Relaxed structures from a DFT study of the 180° domain wall on (11-20) in wurtzite GaN

They can include metastable forms and reference structures, such as a clean host or a free molecule. Learned potentials proposed many of the starting structures, and made any amorphous part.

The unit cell (GaN), relaxed in r2SCAN+rVV10:
{"group": "P6_3mc", "cell": {"a": 3.082, "c": 5.251}, "sites": [["Ga", "2b", "1/3", "2/3", 0.0657], ["N", "2b", "1/3", "2/3", 0.4343]]}

The unit cell (GaN), relaxed in LDA:
{"group": "P6_3mc", "cell": {"a": 3.058, "c": 5.218}, "sites": [["Ga", "2b", "1/3", "2/3", 0.066], ["N", "2b", "1/3", "2/3", 0.434]]}

The unit cell (GaN), relaxed in HSE06:
{"group": "P6_3mc", "cell": {"a": 3.089, "c": 5.254}, "sites": [["Ga", "2b", "1/3", "2/3", 0.0653], ["N", "2b", "1/3", "2/3", 0.4347]]}

The unit cell (GaN), relaxed in r2SCAN:
{"group": "P6_3mc", "cell": {"a": 3.088, "c": 5.26}, "sites": [["Ga", "2b", "1/3", "2/3", 0.0655], ["N", "2b", "1/3", "2/3", 0.4345]]}

The unit cell (GaN), relaxed in PBEsol:
{"group": "P6_3mc", "cell": {"a": 3.087, "c": 5.262}, "sites": [["Ga", "2b", "1/3", "2/3", 0.0658], ["N", "2b", "1/3", "2/3", 0.4342]]}
